Relaxed structures: Fm-3m LiBr(110) on C2/c BiO2(100)

4 cells of LiBr(110) on 3 of BiO2(100), with [001] along [001]; the film is strained by +2.2% and +0.7% in the plane and −0.7% along its normal. The learned potential PET-MAD placed the film on the substrate, for up to three pairs of terminations. DFT then relaxed up to 6 Å on each side of the interface, with the rest of the substrate held and the rest of the film rigid, and the same atoms of each slab alone.

The interface (48 Bi, 40 Br, 40 Li and 96 O atoms), relaxed in r2SCAN+rVV10:
224
Lattice="0 5.5623 0 -15.4957 0 0 0 0 56" pbc="T T F"
Bi -11.799 1.939 6.909
Bi -6.634 1.939 6.909
Bi -1.468 1.939 6.909
O -15.094 1.126 7.44
O -9.929 1.126 7.44
O -4.764 1.126 7.44
O -10.861 3.796 7.377
O -5.696 3.796 7.377
O -0.531 3.796 7.377
O -13.138 3.048 8.404
O -7.973 3.048 8.404
O -2.808 3.048 8.404
O -12.486 0.514 8.521
O -7.32 0.514 8.521
O -2.155 0.514 8.521
Bi -11.565 4.289 9.233
Bi -6.4 4.289 9.233
Bi -1.234 4.289 9.233
Bi -14.261 1.476 9.284
Bi -9.096 1.476 9.284
Bi -3.931 1.476 9.284
O -15.114 5.327 10.124
O -9.949 5.327 10.124
O -4.784 5.327 10.124
O -10.652 2.612 10.169
O -5.487 2.612 10.169
O -0.322 2.612 10.169
O -12.466 4.745 11.042
O -7.3 4.745 11.042
O -2.135 4.745 11.042
O -13.372 1.957 11.097
O -8.207 1.957 11.097
O -3.041 1.957 11.097
Bi -11.693 1.066 12.177
Bi -6.528 1.066 12.177
Bi -1.363 1.066 12.177
Bi -14.133 3.847 12.177
Bi -8.968 3.847 12.177
Bi -3.802 3.847 12.177
O -13.351 0.163 13.273
O -8.186 0.163 13.273
O -3.021 0.163 13.273
O -12.475 2.945 13.273
O -7.31 2.945 13.273
O -2.144 2.945 13.273
O -15.162 2.335 14.247
O -9.996 2.335 14.247
O -4.831 2.335 14.247
O -10.665 5.116 14.247
O -5.499 5.116 14.247
O -0.334 5.116 14.247
Bi -14.204 0.657 15.106
Bi -9.039 0.657 15.106
Bi -3.874 0.657 15.106
Bi -11.622 3.438 15.106
Bi -6.457 3.438 15.106
Bi -1.291 3.438 15.106
O -12.579 1.76 15.966
O -7.414 1.76 15.966
O -2.249 1.76 15.966
O -13.247 4.541 15.966
O -8.082 4.541 15.966
O -2.917 4.541 15.966
O -15.057 1.15 16.94
O -9.892 1.15 16.94
O -4.727 1.15 16.94
O -10.769 3.931 16.94
O -5.604 3.931 16.94
O -0.438 3.931 16.94
Bi -11.55 0.247 18.035
Bi -6.385 0.247 18.035
Bi -1.22 0.247 18.035
Bi -14.276 3.028 18.035
Bi -9.111 3.028 18.035
Bi -3.946 3.028 18.035
O -10.769 2.126 19.131
O -5.604 2.126 19.131
O -0.438 2.126 19.131
O -15.057 4.907 19.131
O -9.892 4.907 19.131
O -4.727 4.907 19.131
O -13.247 1.516 20.105
O -8.082 1.516 20.105
O -2.917 1.516 20.105
O -12.579 4.297 20.105
O -7.414 4.297 20.105
O -2.249 4.297 20.105
Bi -11.622 2.619 20.965
Bi -6.457 2.619 20.965
Bi -1.291 2.619 20.965
Bi -14.204 5.4 20.965
Bi -9.039 5.4 20.965
Bi -3.874 5.4 20.965
O -10.665 0.941 21.824
O -5.499 0.941 21.824
O -0.334 0.941 21.824
O -15.162 3.722 21.824
O -9.996 3.722 21.824
O -4.831 3.722 21.824
O -13.351 0.331 22.798
O -8.186 0.331 22.798
O -3.021 0.331 22.798
O -12.475 3.112 22.798
O -7.31 3.112 22.798
O -2.144 3.112 22.798
Bi -14.133 2.209 23.894
Bi -8.968 2.209 23.894
Bi -3.802 2.209 23.894
Bi -11.693 4.991 23.894
Bi -6.528 4.991 23.894
Bi -1.363 4.991 23.894
O -12.44 1.323 24.951
O -7.285 1.318 24.96
O -2.118 1.32 24.968
O -13.365 4.098 25.004
O -8.189 4.091 25.018
O -3.033 4.1 25.013
O -15.171 0.653 25.925
O -9.998 0.655 25.923
O -4.846 0.665 25.931
O -10.698 3.495 25.918
O -5.54 3.494 25.925
O -0.374 3.491 25.932
Bi -11.559 1.799 26.769
Bi -6.418 1.803 26.78
Bi -1.233 1.795 26.79
Bi -14.259 4.526 26.827
Bi -9.098 4.526 26.834
Bi -3.939 4.535 26.83
O -13.318 2.761 27.505
O -8.181 2.756 27.533
O -2.993 2.777 27.535
O -12.676 0.207 27.619
O -7.538 0.216 27.65
O -2.375 0.227 27.655
O -10.74 2.137 28.617
O -0.374 2.127 28.621
O -5.595 2.167 28.616
O -14.918 4.996 28.707
O -9.792 4.989 28.707
O -4.643 5.024 28.691
Bi -13.992 1.306 29.123
Bi -3.731 1.331 29.126
Bi -8.882 1.294 29.153
Br -10.777 0.447 31.87
Br -6.75 0.36 31.864
Li -10.766 3.403 31.929
Li -6.741 3.308 32.006
Br -2.904 0.268 32.174
Br -14.666 0.371 32.172
Li -2.912 3.297 32.343
Li -14.659 3.401 32.3
Li -8.759 0.422 33.567
Br -8.773 3.184 33.659
Li -4.956 0.369 33.755
Li -12.597 0.45 33.754
Br -4.926 3.117 33.843
Br -12.619 3.192 33.797
Li -1.038 0.39 33.947
Br -1.021 3.123 33.976
Br -10.694 0.4 35.738
Br -6.857 0.381 35.741
Br -14.564 0.385 35.838
Br -2.979 0.375 35.843
Li -10.686 3.188 35.761
Li -6.87 3.173 35.78
Li -14.55 3.177 35.867
Li -2.984 3.167 35.881
Li -12.647 0.387 37.68
Li -8.773 0.387 37.68
Li -4.899 0.387 37.68
Li -1.025 0.387 37.68
Br -12.647 3.168 37.68
Br -8.773 3.168 37.68
Br -4.899 3.168 37.68
Br -1.025 3.168 37.68
Br -14.584 0.387 39.592
Br -10.71 0.387 39.592
Br -6.836 0.387 39.592
Br -2.962 0.387 39.592
Li -14.584 3.168 39.592
Li -10.71 3.168 39.592
Li -6.836 3.168 39.592
Li -2.962 3.168 39.592
Li -12.647 0.387 41.503
Li -8.773 0.387 41.503
Li -4.899 0.387 41.503
Li -1.025 0.387 41.503
Br -12.647 3.168 41.503
Br -8.773 3.168 41.503
Br -4.899 3.168 41.503
Br -1.025 3.168 41.503
Br -14.584 0.387 43.414
Br -10.71 0.387 43.414
Br -6.836 0.387 43.414
Br -2.962 0.387 43.414
Li -14.584 3.168 43.414
Li -10.71 3.168 43.414
Li -6.836 3.168 43.414
Li -2.962 3.168 43.414
Li -12.646 0.393 45.223
Li -8.773 0.393 45.223
Li -4.899 0.393 45.223
Li -1.025 0.393 45.223
Br -12.648 3.165 45.304
Br -8.774 3.165 45.304
Br -4.9 3.165 45.304
Br -1.026 3.165 45.304
Br -14.58 0.388 47.184
Br -10.706 0.388 47.184
Br -6.832 0.388 47.184
Br -2.958 0.388 47.184
Li -14.572 3.176 47.401
Li -10.698 3.176 47.401
Li -6.824 3.176 47.401
Li -2.95 3.176 47.401
Li -12.644 0.392 48.787
Li -8.77 0.392 48.787
Li -4.896 0.392 48.787
Li -1.022 0.392 48.787
Br -12.638 3.163 49.147
Br -8.764 3.163 49.147
Br -4.89 3.163 49.147
Br -1.016 3.163 49.147

The strained slab of Fm-3m LiBr(110) alone (40 Br and 40 Li atoms), relaxed in r2SCAN+rVV10:
80
Lattice="0 5.5623 0 -15.4957 0 0 0 0 30.24" pbc="T T F"
Br -14.581 0.374 6.52
Br -10.704 0.375 6.527
Br -6.835 0.375 6.525
Br -2.96 0.372 6.519
Li -14.581 3.421 6.904
Li -10.711 3.365 6.908
Li -6.835 3.358 6.907
Li -2.964 3.41 6.9
Li -12.636 0.428 8.264
Li -8.769 0.41 8.267
Li -4.904 0.427 8.261
Li -1.022 0.436 8.281
Br -12.645 3.16 8.487
Br -8.773 3.157 8.49
Br -4.898 3.158 8.486
Br -1.024 3.154 8.48
Br -14.586 0.386 10.359
Br -10.713 0.391 10.366
Br -6.834 0.399 10.368
Br -2.959 0.388 10.36
Li -14.585 3.203 10.448
Li -10.715 3.196 10.443
Li -6.832 3.192 10.445
Li -2.959 3.186 10.45
Li -12.646 0.393 12.255
Li -8.772 0.393 12.255
Li -4.898 0.393 12.255
Li -1.024 0.393 12.255
Br -12.646 3.174 12.255
Br -8.772 3.174 12.255
Br -4.898 3.174 12.255
Br -1.024 3.174 12.255
Br -14.583 0.393 14.166
Br -10.709 0.393 14.166
Br -6.835 0.393 14.166
Br -2.961 0.393 14.166
Li -14.583 3.174 14.166
Li -10.709 3.174 14.166
Li -6.835 3.174 14.166
Li -2.961 3.174 14.166
Li -12.646 0.393 16.078
Li -8.772 0.393 16.078
Li -4.898 0.393 16.078
Li -1.024 0.393 16.078
Br -12.646 3.174 16.078
Br -8.772 3.174 16.078
Br -4.898 3.174 16.078
Br -1.024 3.174 16.078
Br -14.583 0.393 17.989
Br -10.709 0.393 17.989
Br -6.835 0.393 17.989
Br -2.961 0.393 17.989
Li -14.583 3.174 17.989
Li -10.709 3.174 17.989
Li -6.835 3.174 17.989
Li -2.961 3.174 17.989
Li -12.646 0.399 19.798
Li -8.772 0.399 19.798
Li -4.898 0.399 19.798
Li -1.024 0.399 19.798
Br -12.647 3.171 19.879
Br -8.773 3.171 19.879
Br -4.899 3.171 19.879
Br -1.026 3.171 19.879
Br -14.579 0.394 21.758
Br -10.705 0.394 21.758
Br -6.831 0.394 21.758
Br -2.958 0.394 21.758
Li -14.571 3.181 21.976
Li -10.697 3.181 21.976
Li -6.823 3.181 21.976
Li -2.95 3.181 21.976
Li -12.643 0.398 23.362
Li -8.769 0.398 23.362
Li -4.895 0.398 23.362
Li -1.021 0.398 23.362
Br -12.637 3.169 23.721
Br -8.763 3.169 23.721
Br -4.889 3.169 23.721
Br -1.015 3.169 23.721
